Relaxed structures from a DFT study of an O vacancy near the interface of amorphous Al2O3 on amorphous In3GaZn2O8

They can include metastable forms and reference structures, such as a clean host or a free molecule. Learned potentials proposed many of the starting structures, and made any amorphous part.

A periodic cell (Al52Ga10In30O157Zn20), relaxed in r2SCAN:
269
Lattice="11 0 0 0 11 0 0 0 26.1985" pbc="T T T"
O 0.331 10.054 0.197
O 7.557 9.5 0.26
In 8.197 3.554 0.39
O 5.527 7.174 0.623
In 2.534 3.744 0.664
Zn 3.607 0.336 0.778
Zn 6.954 0.27 0.81
O 9.186 5.207 1.012
Ga 5.713 5.28 1.048
O 5.979 3.203 1.141
In 3.454 7.454 1.121
In 9.415 9.116 1.079
O 1.309 7.737 1.158
O 3.84 5.217 1.429
In 0.063 6.037 1.417
Zn 0.02 2.404 1.623
O 9.149 2.259 1.69
O 3.269 9.671 1.74
O 3.293 2.034 1.916
Zn 1.333 9.727 1.953
O 1.016 3.961 2.271
O 5.855 0.123 2.42
O 9.445 7.499 2.411
O 0.857 0.787 2.565
O 8.862 10.526 2.575
Zn 8.441 5.738 2.731
In 5.337 2.129 2.789
O 6.506 5.643 2.761
O 3.932 7.264 3.178
Zn 4.132 5.191 3.43
Ga 10.325 0.086 3.53
Ga 2.336 1.54 3.471
Zn 8.866 2.735 3.522
O 0.568 6.508 3.613
O 0.25 9.437 3.637
In 4.275 9.454 3.578
O 7.161 1.974 3.941
O 9.433 4.511 4.016
Ga 10.196 7.736 4.124
In 7.265 10.706 4.142
O 4.712 3.523 4.205
O 6.151 8.93 4.207
O 3.54 0.366 4.278
In 0.643 4.432 4.316
Zn 2.307 7.119 4.302
O 10.043 1.516 4.603
In 6.412 6.896 4.584
O 2.655 5.286 4.827
O 1.771 2.578 4.886
O 8.54 7.136 5.014
O 2.945 8.714 5.232
Zn 1.183 9.491 5.382
In 6.313 2.882 5.63
O 8.855 10.169 5.564
O 6.849 5.001 5.686
O 10.85 8.097 5.904
Zn 4.309 0.505 6.046
O 6.343 0.49 5.98
In 8.959 4.995 6.066
In 3.141 3.892 6.198
O 0.111 4.845 6.308
O 5.154 6.934 6.28
In 9.162 1.052 6.471
Zn 1.178 1.591 6.52
O 4.515 2.378 6.615
O 8.132 2.956 6.747
In 8.882 8.416 6.849
O 1.185 10.66 6.867
Zn 0.39 6.568 7.072
In 3.885 8.261 7.135
Zn 5.863 5.481 7.325
O 10.617 1.986 7.519
O 4.295 10.306 7.612
O 2.123 2.838 7.735
O 9.365 6.431 7.658
O 1.787 7.761 7.875
O 7.167 8.739 7.991
In 6.429 10.759 7.997
O 4.172 4.72 8.08
Ga 0.936 9.473 8.22
O 8.36 0.547 8.374
In 3.997 2.548 8.704
O 10.178 9.158 8.792
O 5.949 1.713 8.909
In 7.784 2.771 8.851
O 6.833 4.821 8.918
In 0.385 3.025 9.099
O 4.37 8.039 9.249
Zn 8.642 5.598 9.255
O 9.448 3.85 9.703
Zn 2.29 7.503 9.821
O 1.812 9.656 9.845
In 6.567 8.172 9.925
In 3.951 10.116 9.871
O 3.253 1.084 10.005
In 4.832 5.2 10.056
In 9.276 0.066 10.16
O 6.074 10.217 10.189
Ga 10.164 8.049 10.339
O 10.851 1.35 10.386
O 1.844 3.739 10.388
O 8.509 7.2 10.411
O 0.537 6.902 10.616
Zn 1.491 0.44 10.668
O 4.639 3.246 10.721
Zn 5.964 1.621 10.915
O 7.96 1.66 10.867
O 3.211 6.307 11.059
O 6.022 6.495 11.157
O 9.861 9.514 11.515
Ga 3.006 2.746 11.565
In 9.243 2.939 11.845
In 1.436 5.306 11.843
O 3.73 9.535 12.006
Zn 7.882 6.375 12.14
O 2.101 1.292 12.323
In 4.49 7.48 12.297
O 10.848 4.004 12.418
O 7.955 4.518 12.587
O 5.306 1.234 12.68
O 6.25 8.58 12.667
O 2.902 4.077 12.848
Zn 5.516 10.351 12.786
O 10.011 1.394 13.293
Ga 9.918 8.961 13.294
O 8.7 7.561 13.491
Ga 0.829 1.438 13.599
In 2.454 9.47 13.642
O 0.621 8.38 13.727
O 0.911 5.662 14.019
O 3.399 7.531 14.003
Al 10.954 4.223 14.146
Ga 5.884 2.055 14.195
O 5.677 3.901 14.237
Al 7.527 4.213 14.274
Zn 3.843 4.494 14.365
O 7.695 2.411 14.463
In 7.13 8.51 14.573
O 1.309 10.951 14.576
O 0.922 2.88 14.733
O 6.341 10.457 14.668
O 9.4 9.918 14.815
Al 0.746 7.091 14.944
O 9.436 4.497 15.015
In 9.135 1.073 15.206
O 7.274 5.705 15.345
O 3.058 9.39 15.718
Al 3.634 7.641 15.85
O 5.235 1.577 15.919
O 4.041 5.771 15.9
Al 8.965 5.966 15.945
O 10.201 7.253 15.855
O 5.611 7.689 15.935
O 1.914 6.892 16.222
Al 6.135 0.069 16.285
O 2.996 3.53 16.279
Al 9.757 8.959 16.306
Al 1.814 10.529 16.269
Al 5.763 5.859 16.384
Al 1.214 2.646 16.49
O 8.07 8.47 16.619
O 10.377 2.062 16.688
Al 2.365 5.197 16.69
O 7.819 0.399 16.789
O 2.047 1.15 16.88
Al 4.532 2.878 16.945
O 0.274 9.729 16.935
O 0.633 4.316 17.042
O 5.729 4.188 17.216
Al 9.769 3.58 17.402
O 5.483 9.859 17.394
O 8.879 5.164 17.527
Al 6.526 8.288 17.483
O 8.03 2.891 17.834
O 3.844 7.761 17.866
O 6.609 6.422 17.96
Al 7.254 4.465 18.114
O 2.577 10.269 18.218
Al 7.909 1.233 18.343
Al 4.073 9.416 18.346
O 4.197 2.05 18.446
O 2.532 5.309 18.446
Al 2.534 1.15 18.707
Al 0.814 9.63 18.672
O 1.414 2.58 18.821
Al 2.684 6.973 18.94
Al 1.091 4.38 19.086
O 6.457 0.637 19.17
O 10.184 3.502 19.196
O 1.304 8.012 19.155
O 6.807 8.575 19.241
O 10.129 9.105 19.275
O 9.318 0.893 19.368
O 0.024 5.764 19.466
O 0.774 0.205 19.579
Al 10.874 1.859 19.555
Al 7.191 6.842 19.684
O 7.476 4.766 19.873
Al 10.646 7.456 19.919
Al 5.061 1.595 19.963
Al 9.411 5.054 19.967
O 8.902 6.83 20.038
O 4.506 9.397 20.145
Al 6.364 10.03 20.29
Al 9.466 10.366 20.273
O 3.329 0.926 20.396
O 3.382 6.81 20.548
O 5.889 6.43 20.849
O 1.826 4.317 20.909
O 5.848 2.897 20.986
O 7.954 10.244 21.08
O 0.416 1.899 21.292
Al 6.12 4.689 21.328
Al 4.789 7.804 21.286
O 5.545 0.418 21.38
Al 0.946 0.181 21.478
Al 3.793 10.552 21.473
O 9.788 4.66 21.65
O 0.134 7.45 21.635
O 2.104 9.824 21.584
Al 2.895 5.53 21.654
O 10.404 10.39 21.748
O 6.134 8.829 21.958
Al 1.335 3.106 22.097
Al 6.465 1.725 22.32
O 4.326 4.677 22.308
Al 1.702 8.15 22.429
Al 0.062 5.772 22.533
O 3.632 8.152 22.648
O 8.11 2.35 22.71
Al 7.523 9.599 22.666
O 1.832 6.294 22.831
O 7.1 4.939 22.857
O 2.729 2.408 23
Al 8.752 4.197 23.027
O 0.599 4.051 23.344
O 3.963 10.914 23.29
O 0.994 0.412 23.445
Al 10.417 9.992 23.448
Al 4.085 3.409 23.528
O 8.937 8.901 23.489
O 6.985 0.097 23.57
O 5.53 2.409 23.693
O 9.743 5.886 23.768
Al 2.63 0.85 23.886
O 0.728 8.807 23.875
Al 6.304 5.885 24.221
Al 8.52 1.542 24.261
Al 4.22 7.72 24.252
Al 9.168 7.372 24.443
Al 5.377 10.775 24.361
O 9.799 0.337 24.564
O 9.302 3.381 24.622
O 5.345 9.078 24.841
O 7.477 7.122 24.873
Al 0.039 3.837 24.977
O 3.94 3.385 25.308
O 2.812 7.918 25.333
Al 0.508 0.597 25.36
O 6.454 4.657 25.54
O 2.329 0.602 25.564
O 7.419 1.809 25.644
Al 5.636 2.594 25.584
Al 1.005 8.368 25.618
O 5.157 0.765 25.827
O 10.23 7.748 25.799
O 0.436 2.32 25.864
Al 6.521 8.24 25.871
O 0.97 4.954 25.979

A periodic cell (Al52Ga10In30O157Zn20, charge +1, net moment 1 μB), relaxed in r2SCAN:
269
Lattice="11 0 0 0 11 0 0 0 26.1985" pbc="T T T"
O 0.318 10.053 0.209
O 7.531 9.456 0.295
In 8.221 3.518 0.4
O 5.404 7.093 0.388
In 2.509 3.715 0.672
Zn 3.605 0.322 0.791
Zn 6.985 0.257 0.847
Ga 5.67 5.242 1.034
O 9.151 5.21 0.983
O 5.982 3.219 1.145
In 9.403 9.096 1.111
In 3.395 7.429 1.152
O 1.267 7.715 1.152
O 3.806 5.203 1.433
In 0.048 5.997 1.44
Zn 0.018 2.361 1.648
O 9.146 2.23 1.703
O 3.256 9.651 1.745
O 3.278 2.022 1.918
Zn 1.32 9.739 1.97
O 0.985 3.95 2.272
O 5.842 0.122 2.412
O 9.443 7.468 2.414
O 0.849 0.763 2.592
O 8.843 10.527 2.57
O 6.482 5.721 2.69
Zn 8.418 5.724 2.724
In 5.325 2.121 2.792
O 3.928 7.254 3.176
Zn 4.122 5.189 3.441
Ga 2.329 1.53 3.488
Zn 8.857 2.731 3.535
Ga 10.296 0.061 3.57
O 0.569 6.492 3.614
O 0.229 9.416 3.635
In 4.259 9.451 3.592
O 7.151 1.968 3.937
O 9.416 4.515 4.005
Ga 10.191 7.711 4.13
O 4.724 3.529 4.187
O 6.145 8.927 4.183
In 7.25 10.707 4.156
O 3.555 0.373 4.277
In 0.636 4.417 4.325
Zn 2.3 7.109 4.326
O 10.04 1.524 4.603
In 6.412 6.902 4.589
O 2.649 5.276 4.829
O 1.769 2.576 4.894
O 8.533 7.14 5.014
O 2.934 8.714 5.227
Zn 1.167 9.482 5.388
O 8.875 10.18 5.538
In 6.305 2.884 5.629
O 6.842 5.006 5.665
O 10.846 8.084 5.903
O 6.342 0.489 5.985
Zn 4.306 0.51 6.058
In 8.951 4.994 6.069
In 3.123 3.908 6.231
O 0.103 4.846 6.305
O 5.132 6.927 6.265
In 9.162 1.058 6.478
Zn 1.177 1.59 6.535
O 4.505 2.387 6.607
O 8.122 2.962 6.742
In 8.889 8.421 6.854
O 1.165 10.659 6.864
Zn 0.382 6.563 7.089
In 3.881 8.259 7.14
Zn 5.858 5.484 7.317
O 10.61 2.016 7.51
O 4.292 10.303 7.609
O 2.12 2.833 7.749
O 9.36 6.427 7.657
O 1.785 7.76 7.873
O 7.161 8.734 7.972
In 6.429 10.757 8.004
O 4.166 4.723 8.076
Ga 0.934 9.473 8.225
O 8.363 0.545 8.376
In 3.999 2.543 8.706
O 10.175 9.15 8.785
O 5.95 1.712 8.906
In 7.781 2.775 8.851
O 6.827 4.827 8.906
In 0.377 3.026 9.111
O 4.375 8.033 9.245
Zn 8.637 5.599 9.257
O 9.439 3.852 9.71
Zn 2.282 7.506 9.825
O 1.815 9.65 9.845
In 6.568 8.163 9.914
In 3.955 10.11 9.875
O 3.26 1.076 9.999
In 4.822 5.206 10.054
In 9.267 0.071 10.174
O 6.081 10.208 10.184
Ga 10.16 8.049 10.339
O 10.855 1.342 10.377
O 1.838 3.745 10.393
O 8.505 7.201 10.41
O 0.531 6.901 10.614
Zn 1.497 0.44 10.662
O 4.635 3.249 10.717
Zn 5.959 1.63 10.915
O 7.955 1.668 10.868
O 3.207 6.313 11.061
O 6.021 6.492 11.155
O 9.859 9.513 11.515
Ga 3.002 2.756 11.566
In 1.43 5.313 11.848
In 9.231 2.95 11.855
O 3.737 9.535 12.006
Zn 7.877 6.383 12.145
O 2.106 1.296 12.316
In 4.494 7.479 12.299
O 10.837 4.016 12.425
O 7.963 4.531 12.614
O 5.311 1.232 12.68
O 6.255 8.574 12.671
O 2.905 4.088 12.845
Zn 5.525 10.348 12.783
O 10.01 1.393 13.285
Ga 9.925 8.961 13.294
O 8.709 7.559 13.498
Ga 0.828 1.44 13.585
In 2.461 9.476 13.642
O 0.628 8.386 13.733
O 0.913 5.666 14.027
O 3.402 7.54 14.007
Ga 5.89 2.053 14.193
Al 10.953 4.229 14.151
O 5.68 3.9 14.252
Al 7.524 4.212 14.292
Zn 3.846 4.494 14.362
O 7.701 2.411 14.465
In 7.14 8.514 14.573
O 1.316 10.96 14.572
O 0.93 2.884 14.718
O 6.346 10.457 14.668
O 9.404 9.919 14.816
Al 0.755 7.097 14.95
O 9.456 4.484 15.071
In 9.143 1.072 15.201
O 7.286 5.7 15.368
O 3.064 9.397 15.729
Al 3.638 7.645 15.848
O 5.243 1.578 15.921
O 4.047 5.777 15.9
O 10.212 7.259 15.866
O 5.617 7.693 15.941
Al 8.975 5.977 15.967
O 1.921 6.897 16.231
Al 6.141 0.071 16.281
O 3.006 3.532 16.27
Al 9.763 8.964 16.308
Al 1.814 10.538 16.26
Al 5.765 5.864 16.388
Al 1.226 2.646 16.466
O 8.077 8.467 16.625
O 10.394 2.058 16.679
Al 2.379 5.2 16.688
O 7.825 0.396 16.789
O 2.054 1.155 16.882
Al 4.541 2.882 16.936
O 0.283 9.734 16.936
O 0.654 4.31 17.047
O 5.731 4.194 17.224
Al 9.785 3.589 17.369
O 5.493 9.869 17.405
Al 6.529 8.294 17.48
O 8.899 5.181 17.559
O 8.042 2.9 17.806
O 3.855 7.762 17.877
O 6.616 6.425 17.968
Al 7.264 4.469 18.102
O 2.582 10.28 18.232
Al 7.921 1.246 18.329
Al 4.073 9.421 18.338
O 4.201 2.058 18.442
O 2.554 5.307 18.446
Al 2.546 1.159 18.698
Al 0.823 9.631 18.668
O 1.43 2.577 18.848
Al 2.696 6.969 18.947
Al 1.115 4.375 19.077
O 6.466 0.663 19.174
O 10.194 3.5 19.177
O 1.32 8.018 19.172
O 6.809 8.582 19.245
O 10.133 9.1 19.265
O 9.32 0.901 19.366
O 0.055 5.762 19.47
O 0.765 0.197 19.59
Al 10.88 1.863 19.552
Al 7.207 6.856 19.673
O 7.482 4.749 19.87
Al 9.433 5.047 19.93
Al 10.654 7.454 19.905
Al 5.058 1.608 19.954
O 8.914 6.818 20.024
O 4.517 9.405 20.151
Al 6.372 10.056 20.261
Al 9.476 10.369 20.259
O 3.335 0.933 20.397
O 3.404 6.806 20.559
O 1.873 4.32 20.928
O 5.919 6.436 20.863
O 5.821 2.919 20.995
O 7.956 10.241 21.063
O 0.419 1.901 21.299
Al 6.175 4.692 21.282
Al 4.806 7.813 21.268
O 5.554 0.43 21.385
Al 0.944 0.18 21.471
Al 3.799 10.565 21.464
O 9.816 4.648 21.621
O 0.115 7.454 21.63
O 2.113 9.822 21.601
Al 2.915 5.545 21.689
O 10.402 10.389 21.745
O 6.128 8.825 21.991
Al 1.348 3.106 22.095
Al 6.47 1.744 22.3
O 4.352 4.744 22.423
Al 1.66 8.149 22.415
Al 0.059 5.77 22.517
Al 7.529 9.607 22.647
O 8.123 2.34 22.695
O 3.64 8.122 22.652
O 7.159 4.904 22.815
O 1.817 6.31 22.836
O 2.737 2.397 23.006
Al 8.81 4.139 22.992
O 0.596 4.046 23.343
O 3.967 10.893 23.298
Al 10.415 10.005 23.445
O 0.987 0.403 23.451
Al 4.088 3.394 23.546
O 8.932 8.913 23.479
O 7.024 0.113 23.571
O 5.529 2.373 23.699
O 9.734 5.888 23.747
Al 2.625 0.836 23.888
O 0.705 8.8 23.878
Al 6.474 5.779 24.196
Al 8.499 1.507 24.252
Al 4.113 7.992 24.297
Al 5.407 10.851 24.349
Al 9.178 7.385 24.407
O 9.796 0.333 24.573
O 9.308 3.365 24.615
O 7.454 7.128 24.806
O 5.373 9.128 24.825
Al 0.044 3.824 24.979
O 3.945 3.381 25.322
Al 0.506 0.592 25.369
O 2.765 8.011 25.369
O 6.433 4.613 25.503
O 2.33 0.584 25.566
Al 5.637 2.588 25.599
Al 0.944 8.389 25.637
O 7.419 1.796 25.651
O 5.157 0.771 25.842
O 10.184 7.765 25.794
O 0.446 2.314 25.879
Al 6.512 8.228 25.852
O 0.964 4.949 25.98

A periodic cell (Al52Ga10In30O157Zn20, charge +2), relaxed in r2SCAN:
269
Lattice="11 0 0 0 11 0 0 0 26.1985" pbc="T T T"
O 0.241 10.024 0.219
O 5.302 7.021 0.268
O 7.448 9.306 0.256
In 8.251 3.468 0.422
In 2.483 3.684 0.76
Zn 3.597 0.313 0.86
O 9.091 5.219 0.932
Zn 6.985 0.103 0.951
Ga 5.632 5.244 1.018
In 3.352 7.463 1.048
O 1.218 7.615 1.03
In 9.323 9.015 1.089
O 6.056 3.257 1.219
O 3.78 5.185 1.433
In 0.021 5.925 1.449
O 9.152 2.196 1.733
Zn 0.021 2.285 1.658
O 3.199 9.635 1.766
Zn 1.271 9.742 1.95
O 3.265 2 1.98
O 0.93 3.912 2.289
O 9.427 7.415 2.397
O 5.785 0.101 2.47
O 8.757 10.494 2.513
O 0.824 0.715 2.613
Zn 8.376 5.7 2.706
O 6.447 5.768 2.662
In 5.315 2.126 2.825
O 3.861 7.258 3.099
Zn 4.109 5.213 3.432
Ga 2.296 1.479 3.528
Ga 10.213 0.012 3.558
Zn 8.838 2.722 3.553
O 0.545 6.461 3.59
O 0.169 9.379 3.602
In 4.217 9.41 3.598
O 7.134 1.949 3.954
O 9.389 4.514 3.991
Ga 10.171 7.677 4.117
O 4.723 3.556 4.202
O 6.106 8.905 4.204
In 7.197 10.687 4.191
O 3.51 0.323 4.316
In 0.616 4.394 4.339
Zn 2.27 7.089 4.288
O 10.014 1.492 4.584
In 6.404 6.889 4.597
O 2.623 5.264 4.815
O 1.749 2.56 4.904
O 8.518 7.134 5.009
O 2.9 8.673 5.221
Zn 1.14 9.463 5.356
O 8.872 10.17 5.499
In 6.296 2.879 5.645
O 6.836 4.999 5.668
O 10.834 8.061 5.887
O 6.328 0.48 6.007
Zn 4.288 0.492 6.075
In 8.936 4.992 6.068
In 3.122 3.901 6.213
O 0.076 4.831 6.309
O 5.1 6.9 6.251
In 9.153 1.045 6.471
Zn 1.181 1.566 6.546
O 4.493 2.374 6.603
O 8.12 2.954 6.74
In 8.885 8.414 6.843
O 1.153 10.635 6.838
Zn 0.371 6.55 7.087
In 3.856 8.238 7.13
Zn 5.843 5.478 7.318
O 10.606 1.979 7.514
O 4.278 10.281 7.617
O 2.109 2.834 7.739
O 9.348 6.425 7.655
O 1.768 7.746 7.869
O 7.15 8.726 7.948
In 6.417 10.748 8.018
O 4.153 4.715 8.075
Ga 0.921 9.46 8.207
O 8.351 0.537 8.371
In 3.987 2.546 8.7
In 7.768 2.77 8.845
O 10.162 9.148 8.771
O 5.937 1.706 8.907
O 6.813 4.827 8.909
In 0.363 3.024 9.095
O 4.366 8.012 9.233
Zn 8.627 5.595 9.254
O 9.427 3.847 9.702
Zn 2.267 7.511 9.821
O 1.806 9.649 9.826
In 6.551 8.134 9.876
In 3.943 10.104 9.864
O 3.25 1.077 9.993
In 4.801 5.214 10.053
In 9.259 0.073 10.169
O 6.071 10.177 10.194
Ga 10.142 8.047 10.324
O 10.841 1.349 10.385
O 1.821 3.734 10.383
O 8.488 7.197 10.408
Zn 1.482 0.435 10.638
O 0.514 6.901 10.6
O 4.623 3.254 10.713
Zn 5.946 1.666 10.914
O 7.941 1.673 10.869
O 3.193 6.325 11.064
O 6.004 6.496 11.165
Ga 2.987 2.742 11.549
O 9.845 9.509 11.508
In 9.223 2.957 11.842
In 1.418 5.314 11.817
O 3.736 9.543 11.997
Zn 7.862 6.402 12.151
O 2.104 1.267 12.306
In 4.478 7.491 12.3
O 10.807 4.049 12.411
O 7.975 4.551 12.645
O 5.303 1.22 12.669
O 6.252 8.565 12.701
Zn 5.552 10.344 12.715
O 2.894 4.09 12.815
O 10.003 1.398 13.274
Ga 9.939 8.959 13.284
O 8.722 7.556 13.518
Ga 0.816 1.434 13.557
O 0.654 8.432 13.728
In 2.487 9.54 13.659
O 0.912 5.696 13.997
O 3.407 7.611 14.021
Al 10.968 4.25 14.13
Ga 5.893 2.003 14.193
O 5.652 3.86 14.248
Al 7.451 4.197 14.278
Zn 3.832 4.456 14.341
O 7.696 2.412 14.465
O 1.329 -0.001 14.609
O 0.985 2.911 14.64
In 7.167 8.567 14.57
O 6.372 10.512 14.664
O 9.414 9.924 14.811
Al 0.784 7.126 14.923
In 9.137 1.064 15.187
O 9.541 4.451 15.177
O 7.302 5.677 15.368
Al 3.643 7.678 15.848
O 3.077 9.436 15.791
O 5.255 1.589 15.941
O 4.076 5.807 15.865
Al 9.001 6.01 15.935
O 10.243 7.286 15.851
O 5.632 7.724 15.951
O 3.046 3.555 16.226
O 1.942 6.918 16.209
Al 6.156 0.09 16.291
Al 9.786 8.982 16.308
Al 1.808 10.571 16.299
Al 1.26 2.656 16.363
Al 5.779 5.901 16.382
O 10.443 2.065 16.593
O 8.096 8.479 16.623
Al 2.454 5.243 16.653
O 7.838 0.39 16.818
O 2.068 1.203 16.909
Al 4.571 2.914 16.929
O 0.714 4.314 16.989
O 0.285 9.759 16.981
Al 9.778 3.612 17.196
O 5.747 4.235 17.218
O 5.491 9.901 17.42
O 8.948 5.231 17.537
Al 6.537 8.334 17.465
O 8.066 2.922 17.672
O 3.852 7.759 17.919
Al 7.324 4.5 18.016
O 6.651 6.451 17.969
Al 7.933 1.304 18.322
Al 4.04 9.438 18.305
O 2.561 10.337 18.279
O 2.567 5.318 18.422
O 4.213 2.121 18.451
Al 2.571 1.234 18.704
Al 0.829 9.662 18.727
Al 1.064 4.392 18.846
O 1.471 2.632 18.938
O 10.223 3.528 19.049
Al 2.726 6.944 19.034
O 6.468 0.757 19.212
O 1.359 8.039 19.236
O 6.82 8.633 19.229
O 10.145 9.118 19.314
O 9.316 0.985 19.389
O 0.139 5.755 19.503
Al 10.903 1.925 19.593
Al 7.25 6.943 19.633
O 0.703 0.216 19.679
O 7.604 4.645 19.783
Al 9.497 5.029 19.872
Al 10.673 7.46 19.905
Al 5.033 1.678 19.978
O 8.946 6.793 19.968
O 4.503 9.444 20.124
Al 6.362 10.111 20.232
Al 9.506 10.439 20.267
O 3.328 0.986 20.403
O 3.473 6.783 20.642
O 6.005 6.409 20.847
O 7.949 10.283 21.032
O 5.764 2.998 21.063
Al 6.445 4.67 21.117
O 2.286 4.37 21.23
O 0.471 2.001 21.335
Al 4.833 7.83 21.256
O 5.502 0.47 21.426
Al 3.764 10.585 21.405
Al 0.904 0.257 21.584
O 9.867 4.634 21.576
O 0.063 7.457 21.638
O 2.092 9.866 21.649
O 10.356 10.451 21.812
O 6.109 8.864 21.928
Al 3.047 5.714 22.019
Al 1.475 3.163 22.144
Al 6.479 1.767 22.312
Al 1.557 8.187 22.411
Al 0.053 5.771 22.538
Al 7.482 9.639 22.602
O 8.133 2.347 22.679
O 7.216 4.821 22.721
O 3.659 8.116 22.67
Al 8.882 4.137 22.983
O 1.746 6.425 22.961
O 2.841 2.44 23.093
O 4.527 5.088 23.141
O 0.598 4.063 23.36
O 8.802 8.84 23.443
O 3.914 10.764 23.435
O 7.073 0.153 23.535
O 1.04 0.53 23.468
Al 10.243 9.92 23.459
Al 4.136 3.422 23.743
O 9.65 5.841 23.705
O 5.482 2.216 23.765
O 0.627 8.874 23.854
Al 2.647 0.921 23.979
Al 6.251 5.531 24.005
Al 8.525 1.524 24.246
Al 3.78 8.98 24.156
Al 5.514 0.071 24.405
Al 8.969 7.289 24.365
O 9.779 0.29 24.552
O 9.332 3.317 24.607
O 7.163 7.01 24.552
O 5.379 9.294 24.796
Al 0.067 3.752 24.989
Al 0.494 0.536 25.345
O 6.309 4.495 25.414
O 2.691 8.402 25.352
O 3.934 3.237 25.473
O 2.327 0.515 25.616
Al 0.841 8.415 25.61
O 7.432 1.776 25.651
Al 5.678 2.589 25.727
O 10.042 7.772 25.686
Al 6.375 8.162 25.707
O 0.435 2.244 25.886
O 5.19 0.789 25.977
O 0.956 4.879 26
